Relaxed surfaces of Hf3ZrNb2Al2 (Pm)

Miller indices refer to the conventional cell with roughly a = 5.9 Å, b = 4.9 Å, c = 5.9 Å, beta = 114.7°. A slab's termination, or an adsorbate's site, needn't be the most stable one. Unless it was free, the lattice is the bulk crystal's, which may come from another functional.

A (100) slab (6 Al, 9 Hf, 6 Nb and 3 Zr atoms), relaxed in r2SCAN with the first 8 atoms held:
24
Lattice="4.9039 0 0 0 5.9038 0 0 0 29.6173" pbc="T T F"
Hf 0 4.231 12.866
Al 0 1.349 13.003
Hf 2.452 0.024 13.955
Nb 2.452 3.013 14.052
Nb 0 5.366 15.554
Hf 0 2.437 15.655
Al 2.452 1.113 16.623
Zr 2.452 4.14 16.751
Hf 0 1.741 7.561
Al 0 4.736 7.741
Hf 2.452 3.487 8.561
Nb 2.452 0.633 8.749
Nb 0 2.885 10.155
Hf 0 0.013 10.288
Al 2.452 4.543 11.239
Zr 2.452 1.671 11.415
Hf 0 0.798 18.205
Al 0 3.826 18.394
Hf 2.452 2.445 19.32
Nb 2.452 5.5 19.471
Nb 0 1.845 20.863
Hf 0 4.897 21.057
Al 2.452 3.644 21.852
Zr 2.452 0.733 22.116

A (001) slab (6 Al, 9 Hf, 6 Nb and 3 Zr atoms), relaxed in r2SCAN with the first 8 atoms held:
24
Lattice="4.9039 0 0 0 5.9058 0 0 0 29.6107" pbc="T T F"
Hf 2.452 1.674 12.864
Al 2.452 4.552 12.989
Nb 0 2.892 14.043
Hf 0 5.881 13.952
Nb 2.452 0.545 15.554
Zr 2.452 3.467 15.657
Al 0 4.802 16.627
Hf 0 1.76 16.746
Hf 2.452 4.155 7.534
Al 2.452 1.172 7.722
Hf 0 2.429 8.56
Nb 0 5.275 8.733
Nb 2.452 3.022 10.148
Zr 2.452 5.889 10.285
Al 0 1.367 11.241
Hf 0 4.227 11.408
Hf 2.452 5.099 18.199
Al 2.452 2.063 18.386
Hf 0 3.451 19.306
Nb 0 0.411 19.434
Nb 2.452 4.07 20.852
Zr 2.452 1.023 21.092
Al 0 2.283 21.863
Hf 0 5.163 22.045

A (10-1) slab (6 Al, 9 Hf, 6 Nb and 3 Zr atoms), relaxed in r2SCAN with the first 8 atoms held:
24
Lattice="4.9039 0 0 0 6.3729 0 0 0 28.1603" pbc="T T F"
Al 2.452 6.37 12.471
Nb 2.452 3.186 12.684
Hf 0 1.526 13.064
Hf 0 4.842 13.071
Zr 2.452 1.522 15.089
Hf 2.452 4.84 15.087
Nb 0 3.191 15.476
Al 0 6.357 15.689
Al 2.452 3.153 7.482
Nb 2.452 0.005 7.872
Hf 0 1.639 8.112
Hf 0 4.725 8.073
Hf 2.452 1.657 10.146
Zr 2.452 4.701 10.127
Nb 0 6.366 10.501
Al 0 3.175 10.686
Al 2.452 3.204 17.487
Nb 2.452 6.363 17.665
Hf 0 1.654 17.994
Hf 0 4.709 18.029
Hf 2.452 1.641 20.039
Zr 2.452 4.745 20.143
Nb 0 0.034 20.259
Al 0 3.133 20.636

A (010) slab (6 Al, 9 Hf, 6 Nb and 3 Zr atoms), relaxed in r2SCAN with the first 8 atoms held:
24
Lattice="5.9038 0 0 2.4662 5.3662 0 0 0 27.2598" pbc="T T F"
Zr 4.23 0.739 12.404
Al 1.353 0.868 12.404
Nb 5.357 3.438 12.404
Hf 2.442 3.535 12.404
Hf 5.933 1.836 14.856
Nb 3.004 1.936 14.856
Al 7.021 4.488 14.856
Hf 4.139 4.624 14.856
Al 1.366 0.849 7.509
Zr 4.269 0.767 7.477
Hf 2.517 3.51 7.567
Nb 5.497 3.505 7.671
Nb 3.048 1.945 9.935
Hf 5.956 1.852 9.928
Al 7.045 4.508 9.926
Hf 4.174 4.623 9.946
Zr 4.207 0.729 17.335
Al 1.329 0.857 17.329
Nb 5.338 3.415 17.318
Hf 2.432 3.513 17.319
Nb 2.863 1.844 19.59
Hf 5.867 1.827 19.743
Hf 4.122 4.561 19.71
Al 7.027 4.475 19.783

A (210) slab (10 Al, 15 Hf, 10 Nb and 5 Zr atoms), relaxed in r2SCAN with the first 8 atoms held:
40
Lattice="5.9038 0 0 2.4662 11.1799 0 0 0 24.7707" pbc="T T F"
Hf 5.879 1.272 12.222
Al 7.257 6.87 12.208
Nb 2.891 1.226 12.307
Zr 4.23 6.808 12.32
Hf 1.673 3.946 12.443
Nb 3.004 9.534 12.447
Hf 5.933 9.485 12.535
Al 4.555 3.88 12.563
Hf 2.582 3.788 7.569
Zr 6.723 9.355 7.558
Al 3.841 9.549 7.589
Nb 5.441 3.849 7.771
Hf 4.186 6.568 7.771
Hf 5.842 0.901 7.85
Al 7.121 6.375 7.889
Nb 3.002 0.812 7.955
Al 1.339 2.601 9.831
Hf 2.41 8.163 9.843
Nb 5.343 8.164 9.841
Zr 4.238 2.511 10.003
Nb 3.043 5.224 10.048
Hf 4.093 10.87 10.136
Hf 5.928 5.197 10.192
Al 6.984 10.746 10.16
Hf 5.891 5.568 14.559
Zr 4.276 11.062 14.639
Al 7.292 11.174 14.589
Nb 2.86 5.527 14.724
Hf 7.576 8.238 14.76
Hf 3.494 2.595 14.919
Nb 6.473 2.621 14.905
Al 4.572 8.148 14.94
Nb 2.917 9.934 16.806
Al 4.698 4.377 16.856
Hf 5.991 9.844 16.906
Nb 6.385 6.913 16.986
Hf 5.097 1.376 17.134
Zr 1.73 4.173 17.053
Al 2.07 1.191 17.206
Hf 3.333 6.985 17.202

A (012) slab (10 Al, 15 Hf, 10 Nb and 5 Zr atoms), relaxed in r2SCAN with the first 8 atoms held:
40
Lattice="5.9058 0 0 -2.4653 11.179 0 0 0 24.7508" pbc="T T F"
Al 4.802 2.162 12.206
Hf 3.416 7.755 12.212
Hf 1.76 2.219 12.311
Nb 0.426 7.798 12.292
Hf -0.791 5.082 12.435
Nb -1.921 10.675 12.441
Al 2.087 5.142 12.544
Zr 1.002 10.724 12.532
Hf 0.13 5.243 7.57
Al -1.095 10.67 7.57
Hf 1.781 10.863 7.599
Hf 1.725 2.453 7.749
Nb 2.982 5.166 7.769
Zr 3.346 8.13 7.806
Al 4.665 2.645 7.863
Nb 0.53 8.229 7.953
Hf -0.056 0.867 9.842
Nb 2.866 0.858 9.835
Al -1.134 6.437 9.817
Nb 0.587 3.804 10.04
Hf 1.757 6.516 9.988
Hf -0.849 9.337 10.119
Al 2.047 9.447 10.148
Zr 3.465 3.835 10.187
Hf 3.423 3.458 14.555
Al 2.377 9.033 14.584
Hf -0.653 9.143 14.613
Nb 0.39 3.482 14.709
Hf 5.105 0.789 14.754
Al 2.094 0.881 14.936
Zr 1.035 6.437 14.912
Nb 4.011 6.424 14.899
Nb -2.018 10.251 16.791
Al 2.236 4.645 16.87
Hf 1.053 10.341 16.875
Nb 3.94 2.117 16.973
Hf -0.746 4.842 16.987
Hf 2.629 7.643 17.136
Al -0.407 7.832 17.178
Zr 0.869 2.039 17.251
